Relaxed surfaces of Rb2MgO2 (Ibam)

Miller indices refer to the conventional cell with roughly a = 6.5 Å, b = 10.8 Å, c = 5.5 Å. A slab's termination, or an adsorbate's site, needn't be the most stable one. Unless it was free, the lattice is the bulk crystal's, which may come from another functional.

A (110) slab (6 Mg, 12 O and 12 Rb atoms), relaxed in r2SCAN:
30
Lattice="5.4952 0 0 2.7476 6.3339 0 0 0 32.5367" pbc="T T F"
Rb 5.495 0.166 8.15
O 2.748 0.263 9.413
Rb 5.495 3.717 9.604
O 2.748 5.008 10.381
Mg 1.387 0.024 10.855
Mg 4.108 0.024 10.855
O 5.495 1.435 11.199
Rb 2.748 2.674 11.751
O 5.495 6.028 12.273
Rb 5.495 3.444 13.439
Rb 2.748 5.975 13.671
O 2.748 3.498 14.841
Rb 2.748 0.597 15.117
O 5.495 1.798 15.849
Mg 4.121 3.197 16.268
Mg 6.869 3.197 16.268
O 5.495 4.596 16.687
Rb 2.748 5.796 17.42
O 2.748 2.896 17.696
Rb 2.748 0.419 18.866
Rb 5.495 2.949 19.097
O 5.495 0.366 20.264
Rb 2.748 3.72 20.786
O 5.495 4.959 21.338
Mg 1.361 0.036 21.681
Mg 4.134 0.036 21.681
O 2.748 1.385 22.155
Rb 5.495 2.677 22.933
O 2.748 6.131 23.124
Rb 5.495 6.228 24.386

A (010) slab (6 Mg, 12 O and 12 Rb atoms), relaxed in r2SCAN:
30
Lattice="5.4952 0 0 0 6.3637 0 0 0 30.2392" pbc="T T F"
Rb 2.748 1.069 7.945
Rb 0 5.295 7.945
O 0 2.076 8.729
O 2.748 4.288 8.729
Mg 1.374 3.182 9.689
Mg 4.121 3.182 9.689
O 2.748 2.083 10.642
O 0 4.28 10.642
Rb 0 0.863 11.341
Rb 2.748 5.501 11.341
Rb 2.748 2.292 13.432
Rb 0 4.072 13.432
O 0 1.076 14.133
O 2.748 5.287 14.133
Mg 1.374 0 15.12
Mg 4.121 0 15.12
O 2.748 1.076 16.106
O 0 5.287 16.106
Rb 0 2.292 16.807
Rb 2.748 4.072 16.807
Rb 2.748 0.863 18.898
Rb 0 5.501 18.898
O 0 2.083 19.597
O 2.748 4.28 19.597
Mg 1.374 3.182 20.55
Mg 4.121 3.182 20.55
O 2.748 2.076 21.51
O 0 4.288 21.51
Rb 0 1.069 22.294
Rb 2.748 5.295 22.294

A (100) slab (8 Mg, 16 O and 16 Rb atoms), relaxed in r2SCAN:
40
Lattice="5.4952 0 0 0 10.9534 0 0 0 29.9918" pbc="T T F"
Rb 0 3.9 8.049
Rb 2.748 7.054 8.049
O 2.748 4.572 9.099
O 0 6.382 9.099
Mg 1.374 5.477 10.248
Mg 4.121 5.477 10.248
Rb 0 1.58 11.117
Rb 2.748 9.374 11.117
O 0 4.422 11.232
O 2.748 6.531 11.232
O 2.748 0.951 12.446
Rb 2.748 3.649 12.401
Rb 0 7.304 12.401
O 0 10.003 12.446
Mg 1.374 0 13.531
Mg 4.121 0 13.531
Rb 0 3.772 14.214
Rb 2.748 7.181 14.214
O 0 1.003 14.588
O 2.748 9.95 14.588
O 2.748 4.474 15.403
O 0 6.48 15.403
Rb 2.748 1.704 15.777
Rb 0 9.249 15.777
Mg 1.374 5.477 16.461
Mg 4.121 5.477 16.461
O 0 4.526 17.546
O 2.748 6.427 17.546
Rb 0 1.828 17.591
Rb 2.748 9.126 17.591
O 2.748 1.055 18.76
O 0 9.899 18.76
Rb 2.748 3.897 18.875
Rb 0 7.056 18.875
Mg 1.374 0 19.743
Mg 4.121 0 19.743
O 0 0.905 20.893
O 2.748 10.048 20.893
Rb 2.748 1.577 21.943
Rb 0 9.377 21.943

A (121) slab (8 Mg, 16 O and 16 Rb atoms), relaxed in r2SCAN:
40
Lattice="6.9042 0 0 0.7459 8.3748 0 0 0 28.8305" pbc="T T F"
Rb 4.961 7.374 7.938
Rb 1.494 4.87 8.229
Mg 5.074 2.718 8.864
O 5.708 0.94 8.982
O 3.266 3.184 9.413
O 5.91 4.429 9.368
Rb 1.555 0.839 9.763
O 3.195 6.509 9.845
Mg 4.123 4.799 10.222
Rb 6.34 7.058 10.861
Rb 1.29 3.828 11.472
Rb 4.845 1.906 11.734
Mg 3.052 6.703 11.852
O 3.929 4.922 12.203
O 3.791 8.37 12.684
O 1.266 6.895 12.754
O 0.25 1.961 13.324
Mg 1.24 0.243 13.49
Rb 6.17 4.708 13.902
Rb 3.083 2.661 14.432
Rb 5.95 7.966 14.398
Rb 2.862 5.919 14.929
Mg 7.046 2.01 15.341
O 1.132 0.292 15.506
O 5.241 2.257 16.147
O 0.862 3.733 16.076
O 5.103 5.706 16.628
Mg 5.98 3.925 16.979
Rb 3.442 0.347 17.097
Rb 0.838 6.8 17.359
Rb 2.692 3.569 17.97
Mg 4.909 5.829 18.609
O 5.837 4.119 18.985
Rb 6.732 1.414 19.067
O 5.766 7.443 19.417
O 3.122 6.199 19.463
O 2.579 1.313 19.849
Mg 3.959 7.91 19.967
Rb 0.634 5.758 20.602
Rb 4.071 3.254 20.892

A (110) slab (8 Mg, 16 O and 16 Rb atoms), relaxed in r2SCAN with the first 14 atoms held:
40
Lattice="5.4952 0 0 2.7476 6.3339 0 0 0 38.0392" pbc="T T F"
O 5.495 1.8 15.846
Mg 4.121 3.197 16.268
Mg 6.869 3.197 16.268
O 5.495 4.594 16.691
Rb 2.748 5.802 17.383
O 2.748 2.872 17.691
Rb 2.748 0.382 18.955
Rb 5.495 2.875 19.084
O 5.495 0.384 20.348
Rb 2.748 3.788 20.656
O 5.495 4.997 21.348
Mg 1.374 0.06 21.771
Mg 4.121 0.06 21.771
O 2.748 1.457 22.194
Rb 5.495 0.178 8.154
O 2.748 0.276 9.417
Rb 5.495 3.727 9.61
O 2.748 5.021 10.388
Mg 1.386 0.038 10.86
Mg 4.109 0.038 10.86
O 5.495 1.448 11.205
Rb 2.748 2.688 11.765
O 5.495 6.039 12.275
Rb 5.495 3.466 13.446
Rb 2.748 6.001 13.666
O 2.748 3.517 14.846
Rb 2.748 0.602 15.14
Rb 5.495 2.654 22.899
O 2.748 6.073 23.193
Rb 2.748 3.59 24.373
Rb 5.495 6.125 24.593
O 5.495 3.552 25.764
Rb 5.495 0.568 26.274
O 2.748 1.809 26.834
Mg 4.134 3.218 27.179
Mg 6.857 3.218 27.179
O 2.748 4.569 27.651
Rb 5.495 5.863 28.429
O 5.495 2.98 28.622
Rb 2.748 3.078 29.886

A (010) slab (8 Mg, 16 O and 16 Rb atoms), relaxed in r2SCAN with the first 16 atoms held:
40
Lattice="5.4952 0 0 0 6.3637 0 0 0 35.7159" pbc="T T F"
O 0 1.067 14.124
O 2.748 5.296 14.124
Mg 1.374 0 15.12
Mg 4.121 0 15.12
O 2.748 1.067 16.115
O 0 5.296 16.115
Rb 0 2.273 16.812
Rb 2.748 4.091 16.812
Rb 2.748 0.909 18.903
Rb 0 5.455 18.903
O 0 2.115 19.601
O 2.748 4.249 19.601
Mg 1.374 3.182 20.596
Mg 4.121 3.182 20.596
O 2.748 2.115 21.592
O 0 4.249 21.592
Rb 2.748 1.069 7.945
Rb 0 5.295 7.945
O 0 2.076 8.729
O 2.748 4.288 8.729
Mg 1.374 3.182 9.689
Mg 4.121 3.182 9.689
O 2.748 2.083 10.642
O 0 4.28 10.642
Rb 0 0.863 11.341
Rb 2.748 5.501 11.341
Rb 2.748 2.292 13.432
Rb 0 4.072 13.432
Rb 0 0.89 22.284
Rb 2.748 5.474 22.284
Rb 2.748 2.319 24.374
Rb 0 4.045 24.374
O 0 1.098 25.074
O 2.748 5.265 25.074
Mg 1.374 0 26.027
Mg 4.121 0 26.027
O 2.748 1.106 26.987
O 0 5.258 26.987
Rb 0 2.113 27.771
Rb 2.748 4.251 27.771
